Relaxed surfaces of Sn2Ca2S3Se (I4/mmm)

Miller indices refer to the conventional cell with roughly a = 5.8 Å, c = 11.6 Å. A slab's termination, or an adsorbate's site, needn't be the most stable one. Unless it was free, the lattice is the bulk crystal's, which may come from another functional.

A (001) slab (6 Ca, 9 S, 3 Se and 6 Sn atoms), relaxed in r2SCAN+rVV10 with the first 8 atoms held:
24
Lattice="5.795 0 0 0 5.795 0 0 0 29.5774" pbc="T T F"
S 0 0 13.304
Sn 2.898 0 13.304
Sn 0 2.898 13.304
Se 2.898 2.898 13.304
Ca 0 0 16.129
S 2.898 0 16.201
S 0 2.898 16.201
Ca 2.898 2.898 16.273
Se 0 0 7.583
Sn 2.898 0 7.616
Sn 0 2.898 7.616
S 2.898 2.898 7.645
Ca 2.898 2.898 10.323
Ca 0 0 10.432
S 2.898 0 10.365
S 0 2.898 10.365
Se 0 0 19.114
Sn 2.898 0 19.14
Sn 0 2.898 19.14
S 2.898 2.898 19.128
Ca 2.898 2.898 21.87
Ca 0 0 21.972
S 2.898 0 22.043
S 0 2.898 22.043

A (101) slab (6 Ca, 9 S, 3 Se and 6 Sn atoms), relaxed in r2SCAN+rVV10 with the first 8 atoms held:
24
Lattice="5.795 0 0 -2.8975 6.4781 0 0 0 29.2734" pbc="T T F"
Ca 0 5.246 12.725
S 2.898 5.181 12.693
Sn 0 1.294 13.989
S 2.898 1.294 13.989
Ca 2.898 3.821 15.252
S 0 3.885 15.285
Sn 0 6.476 16.58
Se 2.898 6.476 16.58
S 0 1.161 7.578
Ca 2.898 1.16 7.791
Sn 0 3.587 8.521
S 2.898 3.669 8.791
Ca 2.898 6.291 10.063
S 2.898 0.014 10.203
Se 0 2.684 11.093
Sn 2.898 2.56 11.269
S 2.898 2.643 17.864
Ca 0 2.666 17.89
Sn 2.898 5.005 19.434
S 0 5.019 19.478
Ca 2.898 1.25 20.274
S 0 1.36 20.387
Sn 0 3.57 21.726
Se 2.898 3.675 21.766

A (105) slab (10 Ca, 15 S, 5 Se and 10 Sn atoms), relaxed in r2SCAN+rVV10 with the first 19 atoms held:
40
Lattice="5.795 0 0 -2.8975 15.6032 0 0 0 27.3934" pbc="T T F"
S 0 0.537 11.276
Sn 0 6.993 11.814
Se 2.898 6.993 11.814
S 0 13.45 12.352
Ca 2.898 13.477 12.419
S 0 4.303 12.89
Sn 2.898 4.303 12.89
Ca 0 10.733 13.361
S 2.898 10.759 13.428
Sn 0 1.613 13.966
Se 2.898 1.613 13.966
S 0 8.069 14.504
Ca 2.898 8.096 14.571
Sn 0 14.526 15.042
S 2.898 14.526 15.042
Ca 0 5.352 15.512
S 2.898 5.379 15.58
Se 0 11.835 16.118
Sn 2.898 11.835 16.118
Se 0 2.259 7.657
Sn 2.898 2.229 7.767
Sn 2.898 15.343 8.573
S 0 15.378 8.575
Sn 0 12.332 9.834
Se 2.898 12.361 9.803
Ca 0 3.148 10.318
S 2.898 3.164 10.254
S 0 9.819 10.826
Sn 2.898 9.827 10.818
Ca 2.898 0.525 11.172
Ca 2.898 2.763 16.573
S 0 2.764 16.659
S 2.898 9.34 17.285
Ca 0 0.103 17.511
Sn 0 9.349 17.456
S 2.898 0.137 17.673
Ca 0 13.15 18.678
S 2.898 13.182 18.765
Ca 2.898 10.64 19.618
S 0 10.6 19.813

A (301) slab (12 Ca, 18 S, 6 Se and 12 Sn atoms), relaxed in r2SCAN+rVV10 with the first 20 atoms held:
48
Lattice="5.795 0 0 -2.8975 17.6219 0 0 0 25.976" pbc="T T F"
Sn 0 10.954 10.844
Se 2.898 10.954 10.844
S 0 13.811 11.321
Ca 2.898 13.883 11.333
Sn 0 16.669 11.797
S 2.898 16.669 11.797
Ca 0 1.833 12.262
S 2.898 1.905 12.273
Se 0 4.762 12.75
Sn 2.898 4.762 12.75
S 2.898 7.62 13.226
Ca 0 7.691 13.238
S 0 10.477 13.703
Sn 2.898 10.477 13.703
Ca 0 13.264 14.167
S 2.898 13.335 14.179
Se 0 16.193 14.655
Sn 2.898 16.193 14.655
S 0 1.428 15.132
Ca 2.898 1.5 15.143
S 2.898 8.584 7.691
Ca 0 8.666 7.849
Sn 2.898 11.197 8.04
S 0 11.353 8.125
Ca 0 14.177 8.62
S 2.898 14.359 8.612
Sn 2.898 16.935 9.047
Se 0 17.098 8.973
Ca 2.898 2.364 9.595
S 0 2.455 9.551
Sn 0 5.009 9.998
S 2.898 5.119 10.162
Ca 2.898 7.962 10.413
S 0 8.207 10.484
Ca 2.898 7.089 15.941
Sn 0 4.202 15.97
S 0 7.233 15.985
S 2.898 4.254 16.055
Sn 0 9.853 16.399
Se 2.898 9.967 16.506
Ca 2.898 12.902 16.88
S 0 12.955 16.925
S 2.898 15.652 17.328
Sn 0 15.519 17.405
Ca 0 0.813 17.824
S 2.898 0.997 17.903
Sn 2.898 3.476 18.576
Se 0 3.596 18.56

A (101) slab (12 Ca, 18 S, 6 Se and 12 Sn atoms), relaxed in r2SCAN+rVV10:
48
Lattice="5.795 0 0 0 12.9563 0 0 0 30.5692" pbc="T T F"
Sn 0 1.561 7.442
Se 2.898 1.338 7.49
S 0 3.751 8.83
Ca 2.898 3.802 8.99
S 2.898 10.351 8.955
Ca 0 10.418 9.117
S 0 0.122 9.645
Sn 2.898 12.87 9.787
Sn 0 6.559 9.952
S 2.898 6.352 10.207
Ca 0 2.454 11.325
S 0 8.902 11.39
Ca 2.898 8.957 11.392
S 2.898 2.674 11.518
Se 0 5.302 12.318
Sn 2.898 5.14 12.543
Sn 0 11.716 12.756
Se 2.898 11.575 12.868
S 0 1.172 13.922
Ca 0 7.81 14.006
Ca 2.898 1.345 14.051
S 2.898 7.882 14.08
S 0 10.464 15.043
Sn 2.898 10.296 15.246
Sn 0 3.955 15.324
S 2.898 3.786 15.526
S 0 6.368 16.489
Ca 0 12.905 16.518
S 2.898 0.122 16.648
Ca 2.898 6.44 16.564
Se 0 2.676 17.702
Sn 2.898 2.535 17.813
Sn 0 9.111 18.026
Se 2.898 8.948 18.252
S 0 11.576 19.051
Ca 0 5.294 19.177
S 2.898 5.349 19.18
Ca 2.898 11.796 19.244
S 0 7.899 20.362
Sn 2.898 7.691 20.617
Sn 0 1.38 20.782
S 2.898 1.172 20.924
Ca 2.898 3.833 21.453
S 0 3.9 21.614
Ca 0 10.448 21.579
S 2.898 10.499 21.739
Sn 2.898 12.69 23.127
Se 0 12.913 23.079

A (105) slab (20 Ca, 30 S, 10 Se and 20 Sn atoms), relaxed in r2SCAN+rVV10 with the first 28 atoms held:
80
Lattice="5.795 0 0 0 31.2065 0 0 0 25.7795" pbc="T T F"
Ca 2.898 0.51 11.209
Ca 0 16.113 11.209
S 0 0.537 11.276
S 2.898 16.14 11.276
Sn 0 6.993 11.814
Se 2.898 6.993 11.814
Se 0 22.597 11.814
Sn 2.898 22.597 11.814
S 0 13.45 12.352
Ca 2.898 13.477 12.419
Ca 0 29.08 12.419
S 2.898 29.053 12.352
S 0 4.303 12.89
Sn 2.898 4.303 12.89
Sn 0 19.906 12.89
S 2.898 19.906 12.89
Ca 0 10.733 13.361
S 2.898 10.759 13.428
Ca 2.898 26.336 13.361
S 0 26.363 13.428
Sn 0 1.613 13.966
Se 2.898 1.613 13.966
Se 0 17.216 13.966
Sn 2.898 17.216 13.966
S 0 8.069 14.504
S 2.898 23.672 14.504
Ca 2.898 8.096 14.571
Ca 0 23.699 14.571
Sn 2.898 2.128 7.629
Se 0 2.196 7.568
S 2.898 8.418 8.13
S 0 24.001 8.133
Ca 0 8.425 8.306
Ca 2.898 23.972 8.313
Sn 0 30.918 8.601
S 2.898 30.952 8.581
S 0 15.021 8.757
Sn 2.898 15.191 8.754
Ca 2.898 5.856 9.179
Ca 0 21.437 9.23
S 2.898 21.387 9.168
S 0 5.903 9.251
Se 2.898 12.677 9.599
Sn 0 12.677 9.723
Se 0 27.975 9.728
Sn 2.898 28.112 9.831
S 2.898 3.182 10.076
Ca 0 3.231 10.226
S 0 18.855 10.348
Ca 2.898 18.858 10.374
Sn 2.898 9.573 10.517
Sn 0 25.337 10.484
S 2.898 25.406 10.619
S 0 9.494 10.761
S 2.898 14.715 15.019
S 0 30.01 15.161
Sn 0 14.637 15.263
Sn 2.898 30.079 15.295
Ca 0 5.351 15.406
S 2.898 5.354 15.431
Ca 2.898 20.978 15.554
S 0 21.027 15.703
Sn 0 27.303 15.949
Sn 2.898 11.533 16.056
Se 2.898 27.44 16.052
Se 0 11.532 16.18
Ca 2.898 2.773 16.549
S 2.898 18.306 16.529
S 0 2.822 16.612
Ca 0 18.353 16.6
Sn 0 9.018 17.026
S 2.898 9.188 17.022
S 0 24.464 17.198
Sn 2.898 24.497 17.179
Ca 0 0.237 17.467
Ca 2.898 15.784 17.473
S 2.898 0.209 17.646
S 0 15.791 17.65
Se 2.898 22.013 18.211
Sn 0 22.082 18.15

A (110) slab (6 Ca, 9 S, 3 Se and 6 Sn atoms), relaxed in r2SCAN+rVV10:
24
Lattice="7.0966 0 0 -2.3644 6.6911 0 0 0 27.3131" pbc="T T F"
Sn 1.483 1.547 7.614
S 3.484 0.114 7.722
Se -2.339 6.687 9.395
S 2.281 3.2 9.567
Ca 0.167 5.136 9.632
Ca 4.602 1.599 9.666
Sn 1.189 1.642 11.499
S 5.818 3.435 11.556
Sn 3.623 5.004 11.63
S 3.424 0.097 11.693
Ca 4.778 1.682 13.657
Se 2.38 3.403 13.657
Ca -0.091 5.056 13.657
S 4.619 6.545 13.657
S 3.424 0.097 15.621
Sn 3.623 5.004 15.683
Sn 1.189 1.642 15.815
S 5.818 3.435 15.757
Ca 4.602 1.599 17.647
S 2.281 3.2 17.746
Ca 0.167 5.136 17.682
Se -2.339 6.687 17.918
S 3.484 0.114 19.591
Sn 1.483 1.547 19.699

A (103) slab (16 Ca, 24 S, 8 Se and 16 Sn atoms), relaxed in r2SCAN+rVV10:
64
Lattice="5.795 0 0 0 20.8932 0 0 0 27.8765" pbc="T T F"
Sn 2.898 0.071 7.336
S 0 20.799 7.515
S 2.898 14.278 8.412
S 0 4.092 8.593
Ca 0 14.249 8.6
Se 2.898 18.676 8.683
Ca 2.898 4.016 8.85
Sn 0 18.663 8.812
Se 0 8.154 9.262
Sn 2.898 8.495 9.336
S 2.898 1.394 9.612
Ca 0 1.498 9.734
S 0 11.948 9.96
Ca 2.898 12.068 10.041
S 2.898 6.216 10.487
Sn 2.898 15.958 10.47
Sn 0 5.817 10.557
S 0 15.783 10.829
S 0 19.896 11.289
Ca 2.898 19.953 11.334
S 2.898 9.741 11.711
Ca 0 9.766 11.731
Se 0 3.025 12.322
Sn 2.898 3.238 12.251
Se 2.898 13.88 12.28
Sn 0 13.684 12.412
Ca 0 17.532 13.051
S 2.898 17.719 13.144
Ca 2.898 7.264 13.17
S 2.898 1 13.523
S 0 7.387 13.457
Sn 0 0.692 13.658
Sn 2.898 11.359 14.218
S 2.898 4.664 14.42
S 0 11.052 14.354
Ca 0 4.788 14.706
S 0 15.226 14.732
Ca 2.898 15.412 14.825
Sn 2.898 19.261 15.465
Sn 0 8.814 15.626
Se 2.898 9.027 15.554
Se 0 19.064 15.597
Ca 2.898 2.286 16.145
S 0 2.311 16.166
Ca 0 12.992 16.542
S 2.898 13.049 16.588
S 2.898 17.162 17.048
Sn 2.898 6.234 17.32
S 0 5.836 17.39
Sn 0 16.987 17.407
Ca 0 20.877 17.835
S 2.898 0.104 17.917
Ca 2.898 10.554 18.143
S 0 10.657 18.265
Sn 0 3.556 18.541
Se 2.898 3.897 18.615
Ca 0 8.036 19.027
Sn 2.898 14.281 19.064
Se 0 14.269 19.194
S 2.898 7.96 19.284
Ca 2.898 18.696 19.277
S 0 18.667 19.465
S 2.898 12.145 20.362
Sn 0 11.981 20.54

A (103) slab (24 Ca, 36 S, 12 Se and 24 Sn atoms), relaxed in r2SCAN+rVV10:
96
Lattice="5.795 0 0 0 20.8932 0 0 0 34.3047" pbc="T T F"
Sn 2.898 0.034 7.346
S 0 20.735 7.485
S 0 3.966 8.405
Ca 2.898 3.915 8.607
S 2.898 14.427 8.561
Ca 0 14.51 8.703
Se 2.898 18.645 8.69
Sn 0 18.576 8.764
Se 0 8.134 9.025
Sn 2.898 8.295 9.051
S 2.898 1.383 9.626
Ca 0 1.439 9.709
S 0 12.173 10.142
Ca 2.898 12.164 10.156
Sn 0 5.758 10.334
S 2.898 6.036 10.32
Sn 2.898 16.086 10.599
S 0 15.921 10.968
S 0 19.777 11.151
S 2.898 9.589 11.345
Ca 2.898 19.97 11.334
Ca 0 9.637 11.528
Se 0 3.077 12.253
Sn 2.898 3.206 12.257
Sn 0 13.708 12.394
Se 2.898 13.968 12.38
Ca 2.898 7.181 12.95
S 0 7.297 13.226
Ca 0 17.718 13.171
S 2.898 17.857 13.361
S 2.898 0.981 13.587
Sn 0 0.825 13.793
Sn 2.898 11.285 14.037
S 0 11.059 14.07
S 2.898 4.681 14.46
Ca 0 4.76 14.653
Ca 2.898 15.432 14.948
S 0 15.424 14.994
Sn 0 8.785 15.411
Se 2.898 8.918 15.416
Sn 2.898 19.318 15.566
Se 0 19.263 15.729
S 0 2.215 16.063
Ca 2.898 2.262 16.143
S 2.898 12.78 16.22
Ca 0 12.825 16.318
Sn 2.898 6.349 17.109
S 2.898 17.194 17.133
S 0 6.106 17.172
Sn 0 16.952 17.196
Ca 2.898 10.476 17.987
S 0 10.521 18.085
Ca 0 0.145 18.161
S 2.898 0.192 18.241
Se 2.898 4.037 18.576
Sn 0 3.982 18.738
Se 0 14.383 18.889
Sn 2.898 14.515 18.894
S 2.898 7.876 19.311
Ca 0 7.869 19.356
Ca 2.898 18.54 19.652
S 0 18.62 19.844
S 2.898 12.242 20.234
Sn 0 12.016 20.268
Sn 2.898 1.583 20.511
S 0 1.427 20.718
S 0 5.444 20.944
Ca 2.898 5.583 21.134
S 2.898 16.003 21.079
Ca 0 16.119 21.354
Se 0 9.333 21.924
Sn 2.898 9.593 21.911
Sn 0 20.095 22.047
Se 2.898 20.223 22.052
Ca 2.898 13.664 22.777
Ca 0 3.33 22.971
S 0 13.711 22.959
S 2.898 3.524 23.154
S 2.898 7.38 23.337
Sn 0 7.215 23.705
S 0 17.264 23.984
Sn 2.898 17.543 23.971
Ca 0 11.137 24.149
S 2.898 11.128 24.163
Ca 2.898 0.969 24.596
S 0 1.024 24.678
Sn 0 15.006 25.254
Se 2.898 15.167 25.28
Sn 2.898 4.725 25.541
Se 0 4.656 25.614
Ca 2.898 8.79 25.602
S 0 8.874 25.744
Ca 0 19.385 25.697
S 2.898 19.335 25.9
S 2.898 2.565 26.82
Sn 0 2.374 26.958

A (112) slab (8 Ca, 12 S, 4 Se and 8 Sn atoms), relaxed in r2SCAN+rVV10:
32
Lattice="7.0966 0 0 0 8.1954 0 0 0 28.4023" pbc="T T F"
Sn 1.151 2.036 7.669
Ca 4.645 8.148 8.062
Se 0.089 4.072 8.998
S 0.005 0.137 9.054
S 3.251 1.939 9.131
S 3.566 6.176 9.389
Sn 5.996 2.186 10.754
Ca 2.374 4.085 10.818
Sn 5.744 6.073 10.839
Ca 2.184 8.136 10.875
S 0.986 2.068 12.399
S 4.721 4.196 12.511
Se 4.731 8.144 12.484
S 1.309 6.12 12.682
Ca 0.035 0.003 14.227
Sn 3.577 2.041 14.249
Ca 7.06 4.1 14.175
Sn 3.518 6.139 14.154
S 5.786 2.023 15.72
S 2.374 0.098 15.891
Se 2.364 4.046 15.918
S 6.108 6.166 16.003
Ca 4.911 4.038 17.527
Sn 1.351 1.976 17.563
Sn 1.099 6.284 17.648
Ca 4.721 8.183 17.584
S 3.529 2.078 19.013
S 7.09 4.235 19.348
S 3.844 6.036 19.271
Se 7.006 8.17 19.405
Ca 2.45 4.051 20.34
Sn 5.944 6.134 20.734
